Relaxed structures from a DFT study of interstitial H in amorphous In-Ga-Zn oxide (In:Ga:Zn = 2:2:1)

They can include metastable forms and reference structures, such as a clean host or a free molecule. Learned potentials proposed many of the starting structures, and made any amorphous part.

A periodic cell (Ga28HIn28O98Zn14, charge +1), relaxed in r2SCAN:
169
Lattice="12.9176 0 0 0 12.9176 0 0 0 12.9176" pbc="T T T"
O 4.889 0.782 0.113
Ga 1.368 6.889 0.085
O 7.517 7.801 0.056
Ga 8.454 11.594 0.146
In 4.362 5.893 0.344
O 1.36 11.389 0.35
Ga 9.116 3.458 0.433
O 4.074 3.805 0.645
In 1.202 0.605 0.655
In 9.038 6.515 0.741
O 11.963 0.031 0.907
O 10.645 2.332 0.983
Ga 11.481 11.121 0.956
O 7.73 0.056 1.092
In 12.193 3.968 1.118
O 1.871 8.405 1.076
O 2.418 5.81 1.233
O 12.573 6.135 1.242
O 9.721 10.672 1.155
O 0.959 2.699 1.252
Ga 3.791 9.348 1.284
O 10.091 4.797 1.43
O 4.798 7.727 1.431
O 4.785 11.11 1.418
O 7.653 2.781 1.517
Ga 6.59 7.919 1.668
Zn 4.146 0.151 1.804
Zn 1.306 10.213 1.978
In 2.628 3.835 2.189
O 7.418 6.337 2.286
O 10.084 7.631 2.299
O 2.346 0.322 2.379
Zn 9.172 9.335 2.432
O 12.401 10.553 2.489
In 11.43 1.301 2.709
O 7.232 9.305 2.658
In 6.78 4.25 2.752
Ga 11.722 6.956 2.762
O 4.854 5.021 2.931
In 1.862 6.995 2.932
O 2.968 9.882 2.858
In 7.595 1.029 2.964
In 6.117 11.099 2.995
O 5.529 0.372 3.122
O 11.741 3.344 3.246
Zn 10.147 4.483 3.365
O 9.638 0.724 3.523
O 1.362 4.985 3.503
O 0.13 7.931 3.636
O 3.217 2.552 3.796
O 0.063 0.876 3.97
Ga 1.894 1.209 3.967
O 9.889 10.298 3.981
O 8.44 4.647 4.14
Zn 8.073 6.658 4.136
O 7.639 11.991 4.116
O 6.776 2.614 4.229
O 11.503 5.733 4.209
O 3.411 7.432 4.202
Ga 11.808 10.406 4.197
Zn 4.987 1.736 4.36
Ga 4.686 6.137 4.374
Ga 12.84 4.298 4.468
Ga 9.502 12.106 4.534
O 6.232 7.072 4.817
In 3.538 9.457 4.832
O 5.248 10.604 4.833
O 11.458 12.024 5.13
O 1.118 3.048 5.277
O 9.306 7.278 5.393
O 1.573 9.765 5.458
O 1.861 0.323 5.655
O 11.694 9.386 5.707
Ga 12.855 0.221 5.791
In 8.079 3.4 5.823
Zn 3.085 3.514 5.77
In 9.432 9.237 5.774
O 4.281 5.145 5.903
In 0.28 7.976 5.854
H 0.701 2.642 6.055
Zn 10.555 5.893 6.071
In 6.721 11.455 6.093
O 4.343 1.872 6.176
O 1.532 6.387 6.247
O 9.085 11.622 6.295
O 9.575 2.052 6.441
O 11.926 4.25 6.374
Ga 6.176 7.942 6.421
O 6.948 0.611 6.516
O 7.393 9.318 6.659
O 4.414 8.529 6.788
O 9.137 4.843 7.002
Ga 1.356 10.49 7.146
O 12.344 1.467 7.151
O 6.424 3.602 7.189
Zn 11.051 11.167 7.217
In 3.19 0.479 7.29
Ga 11.03 2.85 7.27
O 0.036 11.76 7.332
Ga 5.868 1.851 7.392
Ga 5.358 5.08 7.399
O 11.825 6.883 7.365
In 8.868 0.4 7.621
O 2.355 3.718 7.591
In 0.611 5.042 7.606
O 6.613 6.511 7.605
In 2.976 7.188 7.609
O 2.845 11.369 7.714
O 10.06 9.544 7.792
O 1.276 8.79 7.912
O 5.699 11.318 7.924
Ga 8.246 5.761 8.304
Ga 10.719 7.907 8.399
O 4.757 1.096 8.668
O 4.364 5.857 8.746
In 8.102 9.434 8.738
In 4.227 10.239 8.728
O 10.633 12.507 8.712
O 9.032 7.336 8.814
O 7.629 1.512 8.906
O 8.081 11.549 8.925
In 12.614 0.302 9.015
O 1.903 1.03 8.994
O 1.682 6.254 9.049
O 10.489 3.117 9.055
Ga 2.018 2.912 9.187
O 0.309 3.69 9.259
In 6.315 12.747 9.378
O 3.872 8.404 9.547
O 7.758 4.662 9.706
Zn 8.637 2.875 9.822
Zn 5.506 7.12 9.85
In 0.653 7.892 9.767
O 11.627 8.543 9.867
O 6.631 8.71 10.068
Zn 9.532 11.688 10.142
Ga 11.835 3.248 10.336
Zn 3.057 5.466 10.262
O 3.988 11.72 10.417
O 0.797 11.927 10.378
O 3.014 3.585 10.549
Ga 2.46 12.785 10.454
O 12.1 1.455 10.777
O 9.148 9.658 10.835
O 1.594 9.297 10.974
Ga 6.837 4.648 11.325
Ga 3.252 8.593 11.282
O 6.736 12.697 11.342
O 6.034 2.983 11.503
O 5.54 5.941 11.468
O 0.325 6.794 11.539
Ga 10.738 8.928 11.451
Ga 7.532 9.037 11.655
Ga 0.695 10.678 11.731
O 8.925 2.288 11.803
O 3.005 6.818 11.774
O 2.374 1.033 11.87
O 11.585 4.141 11.918
O 9.749 12.243 11.904
In 4.005 2.454 12
Zn 11.611 6.035 12.058
In 10.701 1.08 12.25
O 10.292 7.349 12.198
O 11.908 10.135 12.31
In 5.198 11.578 12.284
O 4.19 9.623 12.388
In 6.963 1.459 12.589
O 8.127 4.877 12.613
O 7.057 10.474 12.665

A periodic cell (Ga28HIn28O98Zn14, charge +1), relaxed in HSE06:
169
Lattice="12.9176 0 0 0 12.9176 0 0 0 12.9176" pbc="T T T"
O 4.874 0.785 0.11
Ga 1.39 6.904 0.094
O 7.554 7.83 0.069
Ga 8.471 11.605 0.161
Ga 9.092 3.452 0.442
In 4.357 5.889 0.356
O 1.315 11.395 0.357
O 4.017 3.816 0.636
In 1.185 0.605 0.667
In 9.047 6.511 0.733
O 11.957 0.039 0.913
O 10.636 2.326 0.981
Ga 11.502 11.123 0.959
O 7.73 0.079 1.071
In 12.167 3.952 1.115
O 1.886 8.403 1.097
O 2.417 5.818 1.242
O 9.737 10.701 1.173
O 0.93 2.696 1.25
O 12.569 6.105 1.251
Ga 3.812 9.341 1.295
O 10.079 4.787 1.424
O 4.825 7.725 1.405
O 4.821 11.102 1.42
O 7.647 2.785 1.534
Ga 6.611 7.914 1.669
Zn 4.147 0.13 1.801
Zn 1.319 10.209 1.987
In 2.575 3.822 2.162
O 7.444 6.339 2.283
O 10.105 7.637 2.273
O 2.34 0.32 2.37
Zn 9.181 9.337 2.425
O 12.404 10.549 2.5
O 7.233 9.314 2.646
In 11.406 1.295 2.71
In 6.805 4.249 2.768
Ga 11.722 6.939 2.76
O 4.902 5.024 2.914
In 1.857 6.968 2.943
O 2.998 9.896 2.862
In 7.582 1.023 2.954
In 6.107 11.089 3.023
O 5.528 0.371 3.117
O 11.724 3.328 3.243
Zn 10.136 4.481 3.356
O 9.621 0.704 3.512
O 1.353 4.969 3.502
O 0.136 7.892 3.644
O 3.185 2.554 3.763
O 0.045 0.874 3.962
Ga 1.876 1.2 3.954
O 9.874 10.297 3.997
Zn 8.066 6.65 4.149
O 7.616 11.996 4.131
O 6.786 2.599 4.242
O 8.435 4.636 4.157
O 11.493 5.712 4.201
O 3.429 7.415 4.159
Ga 11.786 10.427 4.197
Zn 4.965 1.767 4.312
Ga 4.702 6.125 4.361
Ga 12.824 4.284 4.457
Ga 9.472 12.101 4.538
O 6.235 7.068 4.815
In 3.553 9.421 4.828
O 5.247 10.592 4.852
O 11.444 12.033 5.138
O 1.101 3.044 5.272
O 9.331 7.288 5.364
O 1.605 9.731 5.475
O 1.841 0.331 5.646
Zn 3.063 3.521 5.749
O 11.708 9.395 5.694
Ga 12.843 0.228 5.789
In 8.074 3.405 5.841
In 0.284 7.983 5.849
In 9.439 9.229 5.779
O 4.309 5.105 5.868
O 4.304 1.853 6.137
H 0.687 2.648 6.051
Zn 10.557 5.897 6.074
In 6.709 11.428 6.122
O 1.545 6.42 6.277
O 9.073 11.626 6.297
O 11.943 4.254 6.388
Ga 6.174 7.929 6.421
O 9.57 2.065 6.452
O 6.931 0.564 6.575
O 4.41 8.483 6.748
O 7.403 9.297 6.654
O 9.128 4.847 7.002
Ga 1.372 10.491 7.139
O 12.332 1.464 7.155
O 6.402 3.578 7.188
Zn 11.063 11.161 7.208
In 3.151 0.489 7.283
Ga 5.811 1.838 7.32
Ga 11.032 2.861 7.273
O 11.826 6.903 7.346
O 0.053 11.76 7.324
Ga 5.348 5.079 7.387
In 8.893 0.395 7.618
O 2.347 3.717 7.583
In 0.631 5.053 7.605
O 6.618 6.486 7.582
In 2.967 7.238 7.642
O 2.866 11.378 7.682
O 10.06 9.539 7.782
O 1.29 8.811 7.943
O 5.75 11.233 7.989
Ga 8.244 5.761 8.309
Ga 10.72 7.907 8.393
O 4.766 1.05 8.617
O 4.364 5.884 8.729
In 8.095 9.44 8.73
O 10.652 12.493 8.701
O 9.035 7.337 8.792
In 4.192 10.314 8.809
O 7.717 1.482 8.938
O 8.116 11.537 8.926
In 12.606 0.3 9.009
O 1.899 1.041 8.998
O 10.51 3.151 9.053
O 1.68 6.271 9.06
Ga 2.018 2.924 9.185
O 0.325 3.713 9.268
In 6.374 12.765 9.329
O 3.888 8.447 9.563
O 7.755 4.667 9.714
Zn 8.662 2.89 9.826
In 0.657 7.902 9.781
Zn 5.505 7.129 9.869
O 11.631 8.519 9.863
O 6.673 8.683 10.077
Zn 9.563 11.669 10.143
Ga 11.851 3.257 10.335
Zn 3.071 5.469 10.256
O 0.775 11.945 10.388
O 3.041 3.579 10.531
O 3.919 11.725 10.458
Ga 2.425 12.816 10.481
O 12.071 1.458 10.76
O 9.175 9.653 10.832
O 1.593 9.309 10.979
Ga 6.834 4.648 11.333
Ga 3.248 8.606 11.295
O 6.665 12.719 11.305
Ga 10.749 8.907 11.449
O 6.023 2.992 11.535
O 5.532 5.933 11.483
O 0.336 6.833 11.563
Ga 7.562 9.046 11.654
Ga 0.683 10.684 11.729
O 8.916 2.293 11.818
O 3.015 6.83 11.78
O 2.347 1.059 11.892
O 11.616 4.14 11.918
O 9.735 12.269 11.901
In 3.998 2.459 12.012
Zn 11.644 6.035 12.083
In 10.692 1.091 12.247
O 10.303 7.332 12.194
O 11.9 10.135 12.307
In 5.198 11.585 12.284
O 4.174 9.643 12.4
In 6.953 1.447 12.563
O 8.123 4.88 12.617
O 7.08 10.505 12.623

A periodic cell (Ga28In28O98Zn14), relaxed in r2SCAN:
168
Lattice="12.9176 0 0 0 12.9176 0 0 0 12.9176" pbc="T T T"
Ga 1.366 6.868 0.104
O 7.518 7.783 0.096
O 4.871 0.765 0.17
Ga 8.444 11.554 0.19
In 4.37 5.877 0.371
O 1.35 11.356 0.404
Ga 9.102 3.428 0.471
In 1.188 0.582 0.717
O 4.062 3.798 0.65
In 9.037 6.489 0.779
O 11.944 12.913 0.918
O 10.626 2.297 1.008
Ga 11.471 11.088 0.993
O 7.725 0.031 1.113
In 12.18 3.939 1.149
O 1.857 8.393 1.088
O 0.948 2.694 1.249
O 2.426 5.809 1.246
O 12.555 6.109 1.248
O 9.711 10.635 1.195
Ga 3.772 9.332 1.306
O 4.798 7.72 1.448
O 10.079 4.764 1.468
O 4.744 11.093 1.45
O 7.64 2.748 1.55
Ga 6.587 7.898 1.708
Zn 4.085 0.159 1.868
Zn 1.288 10.192 2.04
In 2.612 3.825 2.194
O 7.432 6.324 2.323
O 10.099 7.606 2.325
O 2.298 0.376 2.457
Zn 9.173 9.298 2.481
O 12.382 10.54 2.54
In 11.395 1.26 2.729
O 7.225 9.294 2.685
In 6.785 4.225 2.783
Ga 11.729 6.902 2.801
O 4.884 5.044 2.904
O 2.953 9.835 2.896
In 7.581 0.996 2.99
In 1.867 6.987 2.951
In 6.09 11.079 3.023
O 5.527 0.33 3.133
O 11.731 3.294 3.257
Zn 10.161 4.449 3.413
O 1.337 4.996 3.478
O 9.612 0.69 3.565
O 3.306 2.554 3.721
O 0.127 7.906 3.655
O 12.915 0.745 3.964
O 9.876 10.281 4.024
Ga 1.795 1.361 4.057
O 7.618 11.964 4.149
O 8.44 4.606 4.17
O 11.527 5.672 4.237
Zn 8.076 6.616 4.178
O 3.42 7.402 4.223
Zn 4.966 1.729 4.333
O 6.772 2.581 4.264
Ga 11.796 10.412 4.254
Ga 4.685 6.098 4.39
Ga 12.907 4.155 4.493
Ga 9.475 12.081 4.59
O 6.233 7.029 4.845
In 3.534 9.422 4.872
O 5.24 10.572 4.867
O 1.164 2.889 5.14
O 11.416 11.992 5.245
O 9.326 7.241 5.411
O 1.565 9.701 5.49
O 1.823 0.257 5.659
Zn 2.966 3.481 5.728
O 11.69 9.347 5.731
Ga 12.838 0.259 5.824
In 9.426 9.2 5.806
In 8.069 3.361 5.864
O 4.274 5.071 5.888
In 0.262 7.919 5.867
O 4.281 1.812 6.144
Zn 10.578 5.837 6.085
In 6.713 11.427 6.13
O 1.537 6.347 6.269
O 9.024 11.589 6.338
O 11.946 4.199 6.392
O 9.572 2.028 6.476
Ga 6.164 7.895 6.45
O 6.938 0.586 6.588
O 7.384 9.266 6.685
O 4.406 8.482 6.807
O 9.122 4.821 7.016
O 12.253 1.362 7.243
O 6.396 3.55 7.225
Ga 1.347 10.446 7.168
Zn 11.066 11.129 7.249
In 3.119 0.447 7.287
Ga 5.767 1.817 7.326
Ga 11.054 2.808 7.295
Ga 5.314 5.028 7.408
O 11.811 6.858 7.379
O 0.041 11.704 7.399
O 2.415 3.687 7.624
In 0.651 4.942 7.593
O 6.59 6.454 7.626
In 2.953 7.173 7.645
In 8.891 0.37 7.666
O 2.85 11.322 7.712
O 10.048 9.514 7.818
O 1.277 8.746 7.947
O 5.703 11.277 7.963
Ga 8.23 5.727 8.324
Ga 10.705 7.872 8.415
O 4.733 1.062 8.656
O 4.345 5.829 8.763
O 9.013 7.307 8.829
In 8.084 9.4 8.763
In 4.215 10.234 8.779
O 10.618 12.426 8.767
O 1.889 0.983 9.03
O 7.726 1.441 9.011
O 8.061 11.497 8.971
In 12.592 0.236 9.062
O 10.505 3.13 9.076
O 1.66 6.203 9.066
Ga 2.035 2.861 9.202
O 0.33 3.637 9.28
In 6.327 12.756 9.375
O 3.865 8.383 9.569
O 7.765 4.635 9.74
In 0.636 7.845 9.786
Zn 8.671 2.863 9.857
Zn 5.492 7.083 9.867
O 11.61 8.5 9.892
O 6.622 8.667 10.1
Zn 9.506 11.639 10.185
Zn 3.036 5.427 10.28
Ga 11.849 3.22 10.358
O 0.778 11.894 10.443
O 3.949 11.69 10.457
Ga 2.433 12.761 10.501
O 3.02 3.544 10.569
O 12.077 1.422 10.801
O 9.138 9.619 10.875
O 1.574 9.257 11.001
Ga 3.24 8.566 11.302
Ga 6.833 4.616 11.353
O 6.676 12.682 11.355
O 6.025 2.956 11.531
O 5.545 5.919 11.491
Ga 10.729 8.888 11.48
O 0.321 6.757 11.561
Ga 7.515 9.009 11.687
O 8.914 2.266 11.844
O 3.004 6.79 11.785
Ga 0.692 10.634 11.786
O 2.357 1.004 11.919
O 11.585 4.107 11.941
O 9.724 12.212 11.942
In 3.994 2.424 12.037
Zn 11.611 6.002 12.102
O 10.28 7.305 12.218
In 10.683 1.05 12.273
In 5.167 11.569 12.32
O 4.172 9.602 12.408
O 11.899 10.089 12.354
In 6.952 1.427 12.608
O 8.11 4.85 12.656
O 7.037 10.456 12.685

A periodic cell (Ga28HIn28O98Zn14, charge +1), relaxed in r2SCAN:
169
Lattice="12.9176 0 0 0 12.9176 0 0 0 12.9176" pbc="T T T"
O 7.585 7.866 0.028
O 4.929 0.784 0.077
O 0.844 11.452 0.233
Ga 8.604 11.638 0.162
Ga 1.373 6.816 0.281
Ga 9.119 3.477 0.477
In 1.111 0.605 0.592
In 4.348 5.905 0.585
O 1.992 8.571 0.616
O 3.962 3.799 0.655
In 9.09 6.556 0.683
Ga 11.793 11.125 0.838
O 10.629 2.369 1.019
O 7.764 0.076 1.06
O 11.922 0.123 1.076
O 9.938 10.812 1.12
O 0.864 2.658 1.194
In 12.135 3.961 1.197
O 12.598 6.13 1.184
Ga 3.81 9.384 1.252
O 10.104 4.841 1.449
O 4.81 11.112 1.416
O 7.649 2.802 1.512
O 4.872 7.809 1.452
O 2.391 5.871 1.593
Ga 6.661 8.004 1.632
Zn 4.159 0.114 1.724
In 2.499 3.692 2.097
O 10.181 7.785 2.107
O 2.345 0.327 2.283
O 7.517 6.434 2.261
Zn 1.184 9.394 2.272
Zn 9.263 9.458 2.294
O 12.413 10.27 2.386
O 7.323 9.394 2.619
In 6.884 4.337 2.685
Ga 11.754 7.042 2.656
In 11.421 1.229 2.847
O 4.984 5.106 2.802
O 2.952 9.805 2.825
In 7.563 1.095 2.884
O 5.552 0.371 3.047
In 6.134 11.111 3.022
O 11.533 3.276 3.373
Zn 10.159 4.613 3.422
O 1.112 4.44 3.529
O 0.331 7.888 3.481
O 9.524 0.794 3.555
In 1.74 6.36 3.69
O 3.193 2.553 3.822
Ga 2.057 1.073 3.922
O 9.855 10.419 3.927
Ga 11.766 10.537 4.046
O 11.426 5.941 4.081
Zn 8.079 6.772 4.104
O 0.265 1.566 4.207
Zn 4.983 1.764 4.237
O 6.734 2.65 4.184
O 8.405 4.731 4.178
O 3.464 7.317 4.151
Ga 4.816 6.112 4.34
O 7.544 11.969 4.329
Ga 9.393 12.166 4.496
O 11.777 12.341 4.469
Ga 12.894 3.489 4.683
O 6.255 7.181 4.749
In 3.549 9.324 4.771
O 5.121 10.65 4.803
O 9.24 7.375 5.427
O 1.612 9.732 5.433
O 1.953 0.109 5.529
O 11.679 9.525 5.569
Ga 0.061 0.169 5.705
In 9.418 9.354 5.724
Zn 3.121 3.432 5.798
In 7.916 3.461 5.784
O 4.326 5.053 5.784
Zn 10.563 6.015 5.85
In 0.212 8.096 5.86
O 4.358 1.608 6.043
O 1.507 6.466 6.033
O 1.202 3.404 6.135
O 11.7 4.245 6.244
In 6.489 11.363 6.19
O 9.546 11.758 6.271
O 9.454 2.179 6.483
Ga 6.174 7.84 6.455
O 7.363 9.323 6.617
O 4.405 8.452 6.732
O 6.934 0.433 6.769
H 0.205 2.186 6.933
O 12.501 1.42 7.068
O 9.13 4.843 7.054
Ga 1.4 10.473 7.107
O 6.356 3.512 7.217
O 11.796 6.878 7.236
O 0.028 11.727 7.167
In 3.207 0.359 7.273
Ga 5.75 1.792 7.304
In 0.509 5.04 7.347
Ga 10.448 3.461 7.359
Zn 11.105 11.094 7.391
Ga 5.006 4.815 7.532
O 6.511 6.32 7.487
In 8.992 0.422 7.61
In 2.969 7.255 7.658
O 10.056 9.491 7.749
O 3.471 3.562 7.8
O 2.862 11.296 7.784
O 1.205 8.758 7.859
O 5.743 11.068 8.133
Ga 8.079 5.755 8.318
Ga 10.637 7.816 8.319
O 4.797 0.964 8.64
O 8.928 7.328 8.738
In 8.037 9.427 8.708
O 4.331 5.959 8.85
O 8.214 11.525 8.804
O 10.753 12.527 8.757
O 1.984 1.09 8.927
O 1.604 6.158 8.883
In 12.672 0.389 8.995
O 0.498 3.591 8.994
In 4.15 10.238 9.039
O 7.926 1.442 9.067
Ga 2.302 2.983 9.081
O 10.558 3.374 9.179
In 6.478 12.748 9.269
In 0.653 7.814 9.75
O 3.729 8.358 9.711
O 7.73 4.669 9.76
O 11.598 8.367 9.773
Zn 8.699 2.938 9.94
Zn 5.371 7.181 10.082
O 6.579 8.736 10.09
Zn 9.559 11.707 10.132
O 0.825 11.967 10.227
Ga 12.084 3.318 10.274
Zn 3.015 5.51 10.333
Ga 2.458 12.852 10.438
O 3.925 11.756 10.52
O 2.932 3.628 10.656
O 12.165 1.519 10.753
O 1.577 9.374 10.778
O 9.137 9.655 10.752
Ga 10.702 8.848 11.333
O 6.733 12.676 11.261
Ga 6.809 4.684 11.387
O 6.031 3 11.525
Ga 3.033 8.553 11.548
Ga 0.589 10.677 11.533
O 5.532 5.963 11.638
O 0.444 6.814 11.582
Ga 7.535 9.1 11.635
O 8.943 2.332 11.85
O 9.768 12.374 11.843
O 2.374 1.038 11.889
O 11.797 4.132 11.89
O 3.005 6.704 11.922
In 4.016 2.462 12.006
Zn 11.712 6.023 12.007
O 10.298 7.242 12.047
O 11.819 10.109 12.086
In 10.757 1.175 12.258
O 4.259 9.622 12.336
In 5.261 11.569 12.269
In 7.005 1.428 12.494
O 8.111 4.889 12.672
O 7.17 10.54 12.685

A periodic cell (Ga28HIn28O98Zn14, charge +1), relaxed in HSE06:
169
Lattice="12.9176 0 0 0 12.9176 0 0 0 12.9176" pbc="T T T"
O 7.621 7.896 0.043
O 4.928 0.789 0.076
O 0.818 11.476 0.224
Ga 8.614 11.655 0.163
Ga 1.376 6.809 0.285
Ga 9.111 3.483 0.459
In 1.112 0.612 0.622
In 4.338 5.906 0.588
O 1.996 8.564 0.611
O 3.932 3.812 0.664
In 9.103 6.558 0.673
Ga 11.796 11.139 0.848
O 7.785 0.13 1.009
O 10.616 2.367 1.001
O 11.926 0.14 1.097
O 9.939 10.84 1.133
O 0.857 2.666 1.202
In 12.119 3.94 1.171
O 12.605 6.104 1.18
Ga 3.827 9.382 1.26
O 10.109 4.836 1.431
O 4.89 7.809 1.429
O 4.839 11.105 1.433
O 7.653 2.848 1.515
O 2.39 5.873 1.6
Ga 6.675 7.999 1.631
Zn 4.189 0.109 1.736
In 2.478 3.698 2.101
O 10.198 7.788 2.083
O 2.364 0.333 2.285
O 7.537 6.435 2.256
Zn 1.184 9.386 2.272
Zn 9.274 9.458 2.292
O 12.417 10.283 2.393
Ga 11.753 7.024 2.643
O 7.321 9.398 2.608
In 6.898 4.356 2.699
In 7.566 1.138 2.823
O 5.013 5.117 2.8
O 2.958 9.785 2.824
In 11.404 1.211 2.866
O 5.599 0.362 3.052
In 6.122 11.089 3.065
O 11.53 3.247 3.372
Zn 10.16 4.595 3.4
O 9.489 0.749 3.529
O 0.327 7.871 3.469
O 1.126 4.444 3.55
In 1.731 6.361 3.694
O 3.199 2.549 3.808
Ga 2.061 1.076 3.923
O 9.854 10.415 3.941
Ga 11.76 10.555 4.049
O 11.414 5.925 4.061
Zn 8.073 6.765 4.116
O 3.459 7.297 4.142
O 0.275 1.571 4.209
Zn 4.996 1.765 4.232
O 6.751 2.648 4.176
O 8.411 4.727 4.187
Ga 4.813 6.102 4.343
O 7.515 11.875 4.404
Ga 9.337 12.145 4.498
O 11.802 12.356 4.454
Ga 12.896 3.483 4.678
O 6.253 7.162 4.759
In 3.542 9.295 4.767
O 5.091 10.631 4.823
O 9.259 7.395 5.404
O 1.625 9.717 5.444
O 1.958 0.118 5.531
O 11.69 9.529 5.56
Ga 0.072 0.171 5.702
In 9.422 9.356 5.733
Zn 3.119 3.429 5.799
In 7.908 3.465 5.785
O 4.334 5.038 5.78
Zn 10.574 6.028 5.835
In 0.217 8.108 5.873
O 4.35 1.591 6.033
O 1.497 6.481 6.041
O 1.198 3.412 6.138
O 11.705 4.246 6.247
In 6.45 11.317 6.226
O 9.581 11.786 6.266
O 9.433 2.187 6.494
Ga 6.167 7.82 6.463
O 7.359 9.298 6.634
O 4.394 8.408 6.706
O 6.912 0.387 6.809
H 0.212 2.181 6.942
O 9.12 4.845 7.047
O 12.522 1.411 7.076
Ga 1.41 10.476 7.104
O 6.345 3.491 7.202
O 11.794 6.892 7.223
O 0.04 11.725 7.158
In 3.193 0.366 7.279
Ga 5.734 1.775 7.288
Ga 10.438 3.475 7.348
In 0.513 5.043 7.338
Zn 11.114 11.097 7.38
Ga 5.002 4.812 7.531
O 6.511 6.301 7.487
In 8.994 0.413 7.603
In 2.962 7.272 7.676
O 10.056 9.489 7.742
O 3.479 3.554 7.804
O 2.867 11.303 7.78
O 1.211 8.77 7.869
O 5.734 11.02 8.172
Ga 8.079 5.753 8.32
Ga 10.641 7.82 8.315
O 4.796 0.935 8.62
O 8.937 7.322 8.724
In 8.038 9.414 8.713
O 4.321 5.973 8.84
O 8.217 11.503 8.793
O 10.758 12.52 8.75
O 1.985 1.099 8.937
O 1.594 6.176 8.877
In 12.66 0.386 8.995
O 0.509 3.612 8.998
O 7.957 1.411 9.078
Ga 2.305 2.988 9.084
In 4.11 10.277 9.088
O 10.562 3.394 9.163
In 6.493 12.734 9.231
O 3.726 8.387 9.732
O 7.717 4.664 9.753
In 0.657 7.823 9.757
O 11.604 8.354 9.77
Zn 8.706 2.94 9.922
Zn 5.356 7.195 10.106
O 6.615 8.709 10.104
Zn 9.567 11.695 10.123
O 0.812 11.987 10.234
Ga 12.082 3.323 10.259
Zn 3.01 5.514 10.332
Ga 2.433 12.883 10.463
O 3.877 11.766 10.557
O 12.132 1.525 10.732
O 2.951 3.626 10.652
O 9.155 9.651 10.748
O 1.56 9.382 10.791
O 6.674 12.681 11.222
Ga 10.713 8.842 11.331
Ga 6.811 4.69 11.389
O 6.018 3.015 11.547
Ga 0.571 10.692 11.53
O 0.462 6.817 11.581
Ga 3.01 8.565 11.579
Ga 7.557 9.112 11.637
O 5.536 5.963 11.656
O 8.932 2.336 11.839
O 9.764 12.387 11.832
O 2.357 1.062 11.914
O 11.81 4.13 11.877
O 3.013 6.71 11.925
In 4.008 2.475 12.03
Zn 11.734 6.022 12.01
O 10.317 7.241 12.049
O 11.811 10.115 12.089
In 10.744 1.182 12.248
O 4.236 9.648 12.348
In 5.254 11.577 12.277
In 7.001 1.419 12.428
O 8.137 4.905 12.641
O 7.184 10.57 12.654
